Relaxed structures from a DFT study of atomic H adsorbed on Ir(211) precovered with 5.5 H per nm²

They can include metastable forms and reference structures, such as a clean host or a free molecule. Learned potentials proposed many of the starting structures, and made any amorphous part.

A slab (H10Ir120), relaxed in rev-vdW-DF2 with the first 60 atoms held:
130
Lattice="13.643 0 0 -2.7286 13.3674 0 0 0 22.5" pbc="T T F"
Ir 6.822 0 6
Ir -0.273 1.337 6
Ir 6.276 2.674 6
Ir -0.819 4.01 6
Ir 5.73 5.347 6
Ir -1.364 6.684 6
Ir 5.184 8.02 6
Ir -1.91 9.357 6
Ir 4.639 10.694 6
Ir -2.456 12.031 6
Ir 2.183 0.446 6.788
Ir 8.732 1.782 6.788
Ir 1.637 3.119 6.788
Ir 8.186 4.456 6.788
Ir 1.091 5.792 6.788
Ir 7.64 7.129 6.788
Ir 0.546 8.466 6.788
Ir 7.094 9.803 6.788
Ir 0 11.139 6.788
Ir 6.549 12.476 6.788
Ir 11.187 0.891 7.575
Ir 4.093 2.228 7.575
Ir 10.642 3.565 7.575
Ir 3.547 4.901 7.575
Ir 10.096 6.238 7.575
Ir 3.002 7.575 7.575
Ir 9.55 8.912 7.575
Ir 2.456 10.248 7.575
Ir 9.004 11.585 7.575
Ir 1.91 12.922 7.575
Ir 0 0 8.363
Ir 6.549 1.337 8.363
Ir -0.546 2.674 8.363
Ir 6.003 4.01 8.363
Ir -1.091 5.347 8.363
Ir 5.457 6.684 8.363
Ir -1.637 8.02 8.363
Ir 4.912 9.357 8.363
Ir -2.183 10.694 8.363
Ir 4.366 12.031 8.363
Ir 9.004 0.446 9.151
Ir 1.91 1.782 9.151
Ir 8.459 3.119 9.151
Ir 1.364 4.456 9.151
Ir 7.913 5.792 9.151
Ir 0.819 7.129 9.151
Ir 7.367 8.466 9.151
Ir 0.273 9.803 9.151
Ir 6.822 11.139 9.151
Ir -0.273 12.476 9.151
Ir 4.366 0.891 9.938
Ir 10.914 2.228 9.938
Ir 3.82 3.565 9.938
Ir 10.369 4.901 9.938
Ir 3.274 6.238 9.938
Ir 9.823 7.575 9.938
Ir 2.729 8.912 9.938
Ir 9.277 10.248 9.938
Ir 2.183 11.585 9.938
Ir 8.732 12.922 9.938
Ir 13.343 1.332 10.716
Ir 6.248 2.669 10.716
Ir 12.797 4.006 10.716
Ir 5.703 5.343 10.716
Ir 12.251 6.679 10.716
Ir 5.157 8.016 10.717
Ir 11.706 9.353 10.716
Ir 4.611 10.689 10.716
Ir 11.16 12.026 10.716
Ir 4.065 13.363 10.716
Ir 2.15 0.439 11.463
Ir 8.699 1.776 11.463
Ir 1.605 3.113 11.463
Ir 8.154 4.45 11.463
Ir 1.059 5.786 11.463
Ir 7.608 7.123 11.463
Ir 0.513 8.46 11.463
Ir 7.062 9.796 11.463
Ir -0.032 11.133 11.463
Ir 6.516 12.47 11.463
Ir 11.198 0.894 12.276
Ir 4.104 2.231 12.276
Ir 10.652 3.567 12.276
Ir 3.558 4.904 12.276
Ir 10.106 6.241 12.276
Ir 3.012 7.577 12.276
Ir 9.561 8.914 12.276
Ir 2.467 10.251 12.276
Ir 9.015 11.587 12.276
Ir 1.921 12.924 12.276
Ir 0.005 0.002 13.121
Ir 6.554 1.339 13.121
Ir -0.54 2.676 13.121
Ir 6.009 4.012 13.121
Ir -1.086 5.349 13.121
Ir 5.463 6.686 13.121
Ir -1.632 8.022 13.121
Ir 4.917 9.359 13.121
Ir -2.177 10.696 13.121
Ir 4.371 12.033 13.121
Ir 8.971 0.44 13.778
Ir 1.876 1.777 13.778
Ir 8.425 3.113 13.778
Ir 1.331 4.45 13.778
Ir 7.879 5.787 13.778
Ir 0.785 7.123 13.778
Ir 7.334 8.46 13.778
Ir 0.239 9.797 13.778
Ir 6.788 11.134 13.778
Ir -0.307 12.47 13.778
Ir 4.265 0.872 14.551
Ir 10.814 2.209 14.551
Ir 3.719 3.546 14.551
Ir 10.268 4.881 14.551
Ir 3.173 6.219 14.551
Ir 9.722 7.555 14.551
Ir 2.627 8.893 14.551
Ir 9.177 10.229 14.551
Ir 2.082 11.566 14.551
Ir 8.631 12.902 14.551
H 11.563 0.969 15.621
H 4.468 2.306 15.621
H 11.017 3.642 15.622
H 3.923 4.978 15.622
H 10.47 6.317 15.621
H 3.377 7.649 15.621
H 9.926 8.99 15.622
H 2.831 10.326 15.622
H 9.38 11.662 15.622
H 2.285 12.999 15.622

A slab (H10Ir120), relaxed in rev-vdW-DF2 with the first 60 atoms held:
130
Lattice="13.643 0 0 -2.7286 13.3674 0 0 0 22.5" pbc="T T F"
Ir 6.822 0 6
Ir -0.273 1.337 6
Ir 6.276 2.674 6
Ir -0.819 4.01 6
Ir 5.73 5.347 6
Ir -1.364 6.684 6
Ir 5.184 8.02 6
Ir -1.91 9.357 6
Ir 4.639 10.694 6
Ir -2.456 12.031 6
Ir 2.183 0.446 6.788
Ir 8.732 1.782 6.788
Ir 1.637 3.119 6.788
Ir 8.186 4.456 6.788
Ir 1.091 5.792 6.788
Ir 7.64 7.129 6.788
Ir 0.546 8.466 6.788
Ir 7.094 9.803 6.788
Ir 0 11.139 6.788
Ir 6.549 12.476 6.788
Ir 11.187 0.891 7.575
Ir 4.093 2.228 7.575
Ir 10.642 3.565 7.575
Ir 3.547 4.901 7.575
Ir 10.096 6.238 7.575
Ir 3.002 7.575 7.575
Ir 9.55 8.912 7.575
Ir 2.456 10.248 7.575
Ir 9.004 11.585 7.575
Ir 1.91 12.922 7.575
Ir 0 0 8.363
Ir 6.549 1.337 8.363
Ir -0.546 2.674 8.363
Ir 6.003 4.01 8.363
Ir -1.091 5.347 8.363
Ir 5.457 6.684 8.363
Ir -1.637 8.02 8.363
Ir 4.912 9.357 8.363
Ir -2.183 10.694 8.363
Ir 4.366 12.031 8.363
Ir 9.004 0.446 9.151
Ir 1.91 1.782 9.151
Ir 8.459 3.119 9.151
Ir 1.364 4.456 9.151
Ir 7.913 5.792 9.151
Ir 0.819 7.129 9.151
Ir 7.367 8.466 9.151
Ir 0.273 9.803 9.151
Ir 6.822 11.139 9.151
Ir -0.273 12.476 9.151
Ir 4.366 0.891 9.938
Ir 10.914 2.228 9.938
Ir 3.82 3.565 9.938
Ir 10.369 4.901 9.938
Ir 3.274 6.238 9.938
Ir 9.823 7.575 9.938
Ir 2.729 8.912 9.938
Ir 9.277 10.248 9.938
Ir 2.183 11.585 9.938
Ir 8.732 12.922 9.938
Ir 13.34 1.331 10.718
Ir 6.248 2.668 10.716
Ir 12.795 4.007 10.717
Ir 5.703 5.342 10.716
Ir 12.25 6.68 10.713
Ir 5.157 8.016 10.717
Ir 11.706 9.352 10.715
Ir 4.612 10.69 10.717
Ir 11.16 12.025 10.714
Ir 4.066 13.363 10.716
Ir 2.147 0.44 11.461
Ir 8.703 1.776 11.464
Ir 1.595 3.111 11.472
Ir 8.155 4.447 11.464
Ir 1.057 5.785 11.46
Ir 7.609 7.124 11.46
Ir 0.512 8.459 11.461
Ir 7.063 9.797 11.46
Ir -0.034 11.133 11.461
Ir 6.518 12.472 11.465
Ir 11.196 0.893 12.282
Ir 4.101 2.233 12.274
Ir 10.651 3.567 12.283
Ir 3.558 4.901 12.274
Ir 10.109 6.241 12.276
Ir 3.009 7.571 12.271
Ir 9.562 8.914 12.277
Ir 2.468 10.251 12.271
Ir 9.017 11.587 12.276
Ir 1.916 12.929 12.271
Ir 6.555 1.338 13.12
Ir -0.519 2.679 13.15
Ir 6.005 4.014 13.118
Ir -1.086 5.358 13.122
Ir 5.466 6.686 13.121
Ir -1.63 8.022 13.119
Ir 4.912 9.359 13.132
Ir -2.177 10.697 13.119
Ir 4.361 12.028 13.129
Ir -2.719 13.361 13.123
Ir 8.963 0.437 13.778
Ir 1.899 1.768 13.781
Ir 8.419 3.112 13.778
Ir 1.349 4.467 13.781
Ir 7.876 5.785 13.775
Ir 0.794 7.128 13.78
Ir 7.331 8.461 13.775
Ir 0.248 9.799 13.78
Ir 6.78 11.133 13.776
Ir -0.297 12.469 13.78
Ir 2.626 8.904 14.527
Ir 2.085 11.554 14.527
Ir 4.278 0.873 14.551
Ir 10.808 2.206 14.579
Ir 3.731 3.548 14.555
Ir 10.25 4.894 14.554
Ir 3.186 6.224 14.551
Ir 9.718 7.556 14.55
Ir 9.172 10.227 14.55
Ir 8.617 12.884 14.553
H 12.576 2.572 14.81
H 4.486 2.307 15.624
H 3.938 4.982 15.625
H 10.453 6.317 15.635
H 3.39 7.653 15.603
H 9.919 8.988 15.621
H 9.363 11.654 15.634
H 2.296 13.004 15.603
H 11.359 0.909 15.698
H 10.804 3.615 15.698

A slab (H10Ir120), relaxed in rev-vdW-DF2 with the first 60 atoms held:
130
Lattice="13.643 0 0 -2.7286 13.3674 0 0 0 22.5" pbc="T T F"
Ir 6.822 0 6
Ir -0.273 1.337 6
Ir 6.276 2.674 6
Ir -0.819 4.01 6
Ir 5.73 5.347 6
Ir -1.364 6.684 6
Ir 5.184 8.02 6
Ir -1.91 9.357 6
Ir 4.639 10.694 6
Ir -2.456 12.031 6
Ir 2.183 0.446 6.788
Ir 8.732 1.782 6.788
Ir 1.637 3.119 6.788
Ir 8.186 4.456 6.788
Ir 1.091 5.792 6.788
Ir 7.64 7.129 6.788
Ir 0.546 8.466 6.788
Ir 7.094 9.803 6.788
Ir 0 11.139 6.788
Ir 6.549 12.476 6.788
Ir 11.187 0.891 7.575
Ir 4.093 2.228 7.575
Ir 10.642 3.565 7.575
Ir 3.547 4.901 7.575
Ir 10.096 6.238 7.575
Ir 3.002 7.575 7.575
Ir 9.55 8.912 7.575
Ir 2.456 10.248 7.575
Ir 9.004 11.585 7.575
Ir 1.91 12.922 7.575
Ir 0 0 8.363
Ir 6.549 1.337 8.363
Ir -0.546 2.674 8.363
Ir 6.003 4.01 8.363
Ir -1.091 5.347 8.363
Ir 5.457 6.684 8.363
Ir -1.637 8.02 8.363
Ir 4.912 9.357 8.363
Ir -2.183 10.694 8.363
Ir 4.366 12.031 8.363
Ir 9.004 0.446 9.151
Ir 1.91 1.782 9.151
Ir 8.459 3.119 9.151
Ir 1.364 4.456 9.151
Ir 7.913 5.792 9.151
Ir 0.819 7.129 9.151
Ir 7.367 8.466 9.151
Ir 0.273 9.803 9.151
Ir 6.822 11.139 9.151
Ir -0.273 12.476 9.151
Ir 4.366 0.891 9.938
Ir 10.914 2.228 9.938
Ir 3.82 3.565 9.938
Ir 10.369 4.901 9.938
Ir 3.274 6.238 9.938
Ir 9.823 7.575 9.938
Ir 2.729 8.912 9.938
Ir 9.277 10.248 9.938
Ir 2.183 11.585 9.938
Ir 8.732 12.922 9.938
Ir 13.342 1.333 10.716
Ir 6.248 2.666 10.712
Ir 12.796 4.006 10.716
Ir 5.7 5.34 10.717
Ir 12.248 6.679 10.716
Ir 5.155 8.015 10.722
Ir 11.703 9.353 10.715
Ir 4.61 10.69 10.713
Ir 11.158 12.026 10.717
Ir 4.066 13.362 10.714
Ir 2.148 0.439 11.46
Ir 8.699 1.775 11.46
Ir 1.602 3.114 11.462
Ir 8.151 4.449 11.46
Ir 1.056 5.787 11.464
Ir 7.597 7.12 11.473
Ir 0.51 8.459 11.462
Ir 7.061 9.796 11.461
Ir -0.035 11.133 11.459
Ir 6.516 12.47 11.461
Ir 11.197 0.894 12.276
Ir 4.101 2.221 12.269
Ir 10.651 3.565 12.274
Ir 3.554 4.902 12.27
Ir 10.103 6.239 12.275
Ir 3.003 7.583 12.277
Ir 9.556 8.913 12.274
Ir 2.463 10.254 12.27
Ir 9.011 11.588 12.274
Ir 1.919 12.921 12.274
Ir 0.007 0.005 13.124
Ir 6.553 1.336 13.117
Ir -0.546 2.674 13.117
Ir 6.006 3.998 13.124
Ir -1.087 5.346 13.12
Ir 12.002 8.025 13.118
Ir 4.912 9.364 13.122
Ir -2.179 10.697 13.122
Ir 4.369 12.029 13.119
Ir 5.473 6.679 13.164
Ir 8.969 0.438 13.776
Ir 1.877 1.784 13.778
Ir 8.424 3.11 13.778
Ir 1.337 4.451 13.785
Ir 7.893 5.775 13.779
Ir 0.773 7.128 13.778
Ir 7.34 8.473 13.781
Ir 0.231 9.796 13.775
Ir 6.787 11.134 13.779
Ir -0.308 12.47 13.776
Ir 4.262 0.869 14.547
Ir 3.714 3.543 14.525
Ir 3.159 6.209 14.537
Ir 2.607 8.907 14.548
Ir 10.81 2.207 14.551
Ir 10.272 4.878 14.552
Ir 9.723 7.555 14.552
Ir 9.179 10.232 14.551
Ir 2.077 11.564 14.551
Ir 8.63 12.902 14.55
H 4.928 6.422 14.836
H 11.554 0.967 15.625
H 4.474 2.295 15.603
H 11.015 3.637 15.626
H 10.477 6.315 15.619
H 9.931 8.99 15.62
H 2.813 10.324 15.637
H 9.378 11.665 15.625
H 2.277 12.997 15.624
H 3.205 7.638 15.653

A slab (H10Ir120), relaxed in rev-vdW-DF2 with the first 60 atoms held:
130
Lattice="13.643 0 0 -2.7286 13.3674 0 0 0 22.5" pbc="T T F"
Ir 6.822 0 6
Ir -0.273 1.337 6
Ir 6.276 2.674 6
Ir -0.819 4.01 6
Ir 5.73 5.347 6
Ir -1.364 6.684 6
Ir 5.184 8.02 6
Ir -1.91 9.357 6
Ir 4.639 10.694 6
Ir -2.456 12.031 6
Ir 2.183 0.446 6.788
Ir 8.732 1.782 6.788
Ir 1.637 3.119 6.788
Ir 8.186 4.456 6.788
Ir 1.091 5.792 6.788
Ir 7.64 7.129 6.788
Ir 0.546 8.466 6.788
Ir 7.094 9.803 6.788
Ir 0 11.139 6.788
Ir 6.549 12.476 6.788
Ir 11.187 0.891 7.575
Ir 4.093 2.228 7.575
Ir 10.642 3.565 7.575
Ir 3.547 4.901 7.575
Ir 10.096 6.238 7.575
Ir 3.002 7.575 7.575
Ir 9.55 8.912 7.575
Ir 2.456 10.248 7.575
Ir 9.004 11.585 7.575
Ir 1.91 12.922 7.575
Ir 0 0 8.363
Ir 6.549 1.337 8.363
Ir -0.546 2.674 8.363
Ir 6.003 4.01 8.363
Ir -1.091 5.347 8.363
Ir 5.457 6.684 8.363
Ir -1.637 8.02 8.363
Ir 4.912 9.357 8.363
Ir -2.183 10.694 8.363
Ir 4.366 12.031 8.363
Ir 9.004 0.446 9.151
Ir 1.91 1.782 9.151
Ir 8.459 3.119 9.151
Ir 1.364 4.456 9.151
Ir 7.913 5.792 9.151
Ir 0.819 7.129 9.151
Ir 7.367 8.466 9.151
Ir 0.273 9.803 9.151
Ir 6.822 11.139 9.151
Ir -0.273 12.476 9.151
Ir 4.366 0.891 9.938
Ir 10.914 2.228 9.938
Ir 3.82 3.565 9.938
Ir 10.369 4.901 9.938
Ir 3.274 6.238 9.938
Ir 9.823 7.575 9.938
Ir 2.729 8.912 9.938
Ir 9.277 10.248 9.938
Ir 2.183 11.585 9.938
Ir 8.732 12.922 9.938
Ir 13.342 1.332 10.717
Ir 6.249 2.669 10.716
Ir 12.798 4.006 10.716
Ir 5.704 5.341 10.714
Ir 12.251 6.679 10.716
Ir 5.156 8.014 10.718
Ir 11.704 9.352 10.716
Ir 4.61 10.691 10.717
Ir 11.159 12.025 10.716
Ir 4.065 13.365 10.713
Ir 2.15 0.437 11.46
Ir 8.7 1.777 11.461
Ir 1.604 3.112 11.46
Ir 8.153 4.449 11.462
Ir 1.058 5.789 11.463
Ir 7.607 7.122 11.461
Ir 0.513 8.461 11.464
Ir 7.055 9.795 11.472
Ir -0.031 11.131 11.464
Ir 6.516 12.47 11.461
Ir 11.198 0.895 12.275
Ir 4.102 2.223 12.273
Ir 10.653 3.567 12.276
Ir 3.56 4.904 12.268
Ir 10.107 6.239 12.276
Ir 3.005 7.583 12.278
Ir 9.56 8.914 12.276
Ir 2.464 10.253 12.28
Ir 9.015 11.588 12.276
Ir 1.922 12.922 12.273
Ir 0.011 0.004 13.124
Ir 6.556 1.337 13.119
Ir -0.538 2.676 13.122
Ir 6.001 4.012 13.129
Ir -1.089 5.346 13.119
Ir 5.457 6.676 13.13
Ir -1.629 8.02 13.124
Ir 4.939 9.364 13.148
Ir -2.181 10.697 13.119
Ir 4.369 12.041 13.121
Ir 8.975 0.442 13.779
Ir 1.882 1.779 13.776
Ir 8.423 3.114 13.777
Ir 1.334 4.451 13.778
Ir 7.879 5.785 13.779
Ir 0.785 7.121 13.779
Ir 7.353 8.45 13.781
Ir 0.235 9.796 13.778
Ir 6.804 11.151 13.781
Ir -0.309 12.47 13.776
Ir 4.265 0.871 14.548
Ir 3.713 3.556 14.526
Ir 3.164 6.188 14.531
Ir 10.815 2.21 14.552
Ir 10.268 4.881 14.552
Ir 9.731 7.553 14.553
Ir 2.625 8.893 14.577
Ir 9.185 10.23 14.553
Ir 2.066 11.578 14.557
Ir 8.641 12.909 14.553
H 4.392 9.26 14.808
H 11.565 0.975 15.626
H 4.473 2.301 15.597
H 11.012 3.642 15.626
H 10.473 6.31 15.626
H 9.942 8.99 15.618
H 9.395 11.666 15.618
H 2.271 13 15.639
H 3.167 7.6 15.68
H 2.614 10.301 15.704

A slab (H11Ir120), relaxed in rev-vdW-DF2 with the first 60 atoms held:
131
Lattice="13.643 0 0 -2.7286 13.3674 0 0 0 22.5" pbc="T T F"
Ir 6.822 0 6
Ir -0.273 1.337 6
Ir 6.276 2.674 6
Ir -0.819 4.01 6
Ir 5.73 5.347 6
Ir -1.364 6.684 6
Ir 5.184 8.02 6
Ir -1.91 9.357 6
Ir 4.639 10.694 6
Ir -2.456 12.031 6
Ir 2.183 0.446 6.788
Ir 8.732 1.782 6.788
Ir 1.637 3.119 6.788
Ir 8.186 4.456 6.788
Ir 1.091 5.792 6.788
Ir 7.64 7.129 6.788
Ir 0.546 8.466 6.788
Ir 7.094 9.803 6.788
Ir 0 11.139 6.788
Ir 6.549 12.476 6.788
Ir 11.187 0.891 7.575
Ir 4.093 2.228 7.575
Ir 10.642 3.565 7.575
Ir 3.547 4.901 7.575
Ir 10.096 6.238 7.575
Ir 3.002 7.575 7.575
Ir 9.55 8.912 7.575
Ir 2.456 10.248 7.575
Ir 9.004 11.585 7.575
Ir 1.91 12.922 7.575
Ir 0 0 8.363
Ir 6.549 1.337 8.363
Ir -0.546 2.674 8.363
Ir 6.003 4.01 8.363
Ir -1.091 5.347 8.363
Ir 5.457 6.684 8.363
Ir -1.637 8.02 8.363
Ir 4.912 9.357 8.363
Ir -2.183 10.694 8.363
Ir 4.366 12.031 8.363
Ir 9.004 0.446 9.151
Ir 1.91 1.782 9.151
Ir 8.459 3.119 9.151
Ir 1.364 4.456 9.151
Ir 7.913 5.792 9.151
Ir 0.819 7.129 9.151
Ir 7.367 8.466 9.151
Ir 0.273 9.803 9.151
Ir 6.822 11.139 9.151
Ir -0.273 12.476 9.151
Ir 4.366 0.891 9.938
Ir 10.914 2.228 9.938
Ir 3.82 3.565 9.938
Ir 10.369 4.901 9.938
Ir 3.274 6.238 9.938
Ir 9.823 7.575 9.938
Ir 2.729 8.912 9.938
Ir 9.277 10.248 9.938
Ir 2.183 11.585 9.938
Ir 8.732 12.922 9.938
Ir 13.341 1.331 10.717
Ir 6.247 2.669 10.716
Ir 12.795 4.008 10.717
Ir 5.702 5.342 10.716
Ir 12.25 6.681 10.713
Ir 5.157 8.016 10.716
Ir 11.706 9.353 10.715
Ir 4.612 10.69 10.715
Ir 11.16 12.025 10.713
Ir 4.065 13.363 10.715
Ir 2.149 0.439 11.461
Ir 8.701 1.776 11.465
Ir 1.596 3.111 11.473
Ir 8.155 4.447 11.464
Ir 1.058 5.786 11.461
Ir 7.608 7.123 11.461
Ir 0.513 8.46 11.462
Ir 7.063 9.797 11.461
Ir -0.032 11.133 11.462
Ir 6.517 12.473 11.465
Ir 11.197 0.893 12.282
Ir 4.103 2.23 12.275
Ir 10.651 3.567 12.282
Ir 3.558 4.904 12.275
Ir 10.108 6.241 12.275
Ir 3.011 7.579 12.274
Ir 9.562 8.914 12.277
Ir 2.467 10.251 12.276
Ir 9.017 11.588 12.275
Ir 1.921 12.923 12.274
Ir 6.554 1.338 13.121
Ir 6.005 4.014 13.118
Ir -1.087 5.357 13.121
Ir 5.466 6.686 13.123
Ir -1.63 8.021 13.12
Ir 4.919 9.36 13.123
Ir -2.177 10.697 13.12
Ir 4.368 12.03 13.119
Ir -2.721 13.362 13.121
Ir -0.518 2.679 13.15
Ir 8.965 0.438 13.778
Ir 1.898 1.767 13.781
Ir 8.419 3.113 13.778
Ir 1.347 4.467 13.781
Ir 7.876 5.786 13.776
Ir 0.789 7.126 13.78
Ir 7.334 8.461 13.776
Ir 0.24 9.797 13.777
Ir 6.784 11.133 13.776
Ir -0.303 12.47 13.779
Ir 9.72 7.555 14.549
Ir 9.175 10.228 14.55
Ir 4.276 0.87 14.553
Ir 10.808 2.207 14.579
Ir 3.729 3.547 14.552
Ir 10.25 4.894 14.554
Ir 3.184 6.225 14.552
Ir 2.632 8.894 14.551
Ir 2.085 11.565 14.551
Ir 8.619 12.884 14.553
H 12.579 2.572 14.808
H 4.488 2.308 15.617
H 3.941 4.984 15.617
H 10.458 6.317 15.633
H 3.382 7.658 15.625
H 9.924 8.989 15.619
H 2.832 10.326 15.623
H 9.368 11.656 15.633
H 2.291 12.995 15.626
H 11.362 0.909 15.697
H 10.805 3.617 15.697

A slab (H11Ir120), relaxed in rev-vdW-DF2 with the first 60 atoms held:
131
Lattice="13.643 0 0 -2.7286 13.3674 0 0 0 22.5" pbc="T T F"
Ir 6.822 0 6
Ir -0.273 1.337 6
Ir 6.276 2.674 6
Ir -0.819 4.01 6
Ir 5.73 5.347 6
Ir -1.364 6.684 6
Ir 5.184 8.02 6
Ir -1.91 9.357 6
Ir 4.639 10.694 6
Ir -2.456 12.031 6
Ir 2.183 0.446 6.788
Ir 8.732 1.782 6.788
Ir 1.637 3.119 6.788
Ir 8.186 4.456 6.788
Ir 1.091 5.792 6.788
Ir 7.64 7.129 6.788
Ir 0.546 8.466 6.788
Ir 7.094 9.803 6.788
Ir 0 11.139 6.788
Ir 6.549 12.476 6.788
Ir 11.187 0.891 7.575
Ir 4.093 2.228 7.575
Ir 10.642 3.565 7.575
Ir 3.547 4.901 7.575
Ir 10.096 6.238 7.575
Ir 3.002 7.575 7.575
Ir 9.55 8.912 7.575
Ir 2.456 10.248 7.575
Ir 9.004 11.585 7.575
Ir 1.91 12.922 7.575
Ir 0 0 8.363
Ir 6.549 1.337 8.363
Ir -0.546 2.674 8.363
Ir 6.003 4.01 8.363
Ir -1.091 5.347 8.363
Ir 5.457 6.684 8.363
Ir -1.637 8.02 8.363
Ir 4.912 9.357 8.363
Ir -2.183 10.694 8.363
Ir 4.366 12.031 8.363
Ir 9.004 0.446 9.151
Ir 1.91 1.782 9.151
Ir 8.459 3.119 9.151
Ir 1.364 4.456 9.151
Ir 7.913 5.792 9.151
Ir 0.819 7.129 9.151
Ir 7.367 8.466 9.151
Ir 0.273 9.803 9.151
Ir 6.822 11.139 9.151
Ir -0.273 12.476 9.151
Ir 4.366 0.891 9.938
Ir 10.914 2.228 9.938
Ir 3.82 3.565 9.938
Ir 10.369 4.901 9.938
Ir 3.274 6.238 9.938
Ir 9.823 7.575 9.938
Ir 2.729 8.912 9.938
Ir 9.277 10.248 9.938
Ir 2.183 11.585 9.938
Ir 8.732 12.922 9.938
Ir 13.343 1.331 10.718
Ir 6.249 2.669 10.716
Ir 12.796 4.005 10.715
Ir 5.703 5.343 10.716
Ir 12.251 6.679 10.714
Ir 5.157 8.017 10.716
Ir 11.706 9.353 10.715
Ir 4.612 10.69 10.717
Ir 11.16 12.028 10.718
Ir 4.066 13.363 10.717
Ir 2.153 0.441 11.46
Ir 8.702 1.772 11.467
Ir 1.604 3.112 11.462
Ir 8.154 4.45 11.463
Ir 1.058 5.786 11.461
Ir 7.608 7.123 11.463
Ir 0.513 8.459 11.461
Ir 7.063 9.802 11.467
Ir -0.033 11.134 11.462
Ir 6.517 12.47 11.473
Ir 11.195 0.892 12.274
Ir 4.102 2.23 12.277
Ir 10.652 3.566 12.275
Ir 3.56 4.904 12.276
Ir 10.106 6.24 12.272
Ir 3.012 7.577 12.276
Ir 9.561 8.915 12.274
Ir 2.464 10.25 12.276
Ir 9.012 11.588 12.274
Ir 1.917 12.925 12.276
Ir 0 0.001 13.139
Ir 6.55 1.341 13.119
Ir -0.541 2.677 13.123
Ir 6.009 4.014 13.121
Ir -1.085 5.349 13.121
Ir 5.465 6.684 13.12
Ir -1.631 8.022 13.12
Ir 4.915 9.357 13.119
Ir -2.177 10.694 13.123
Ir 4.359 12.03 13.109
Ir 8.944 0.468 13.802
Ir 1.873 1.775 13.776
Ir 8.43 3.112 13.78
Ir 1.332 4.451 13.776
Ir 7.88 5.787 13.778
Ir 0.785 7.123 13.777
Ir 7.338 8.463 13.78
Ir 0.238 9.795 13.777
Ir 6.776 11.098 13.801
Ir -0.312 12.471 13.776
Ir 10.27 4.885 14.549
Ir 9.726 7.553 14.549
Ir 4.263 0.872 14.551
Ir 10.831 2.227 14.551
Ir 3.717 3.545 14.551
Ir 3.174 6.218 14.551
Ir 2.627 8.892 14.551
Ir 9.199 10.219 14.551
Ir 2.075 11.565 14.552
Ir 8.682 12.913 14.559
H 6.857 12.542 15.044
H 11.647 0.994 15.593
H 4.464 2.305 15.624
H 11.038 3.656 15.621
H 3.922 4.978 15.623
H 10.479 6.317 15.619
H 3.376 7.652 15.623
H 9.953 8.984 15.62
H 2.826 10.327 15.623
H 9.463 11.671 15.595
H 2.279 12.996 15.625
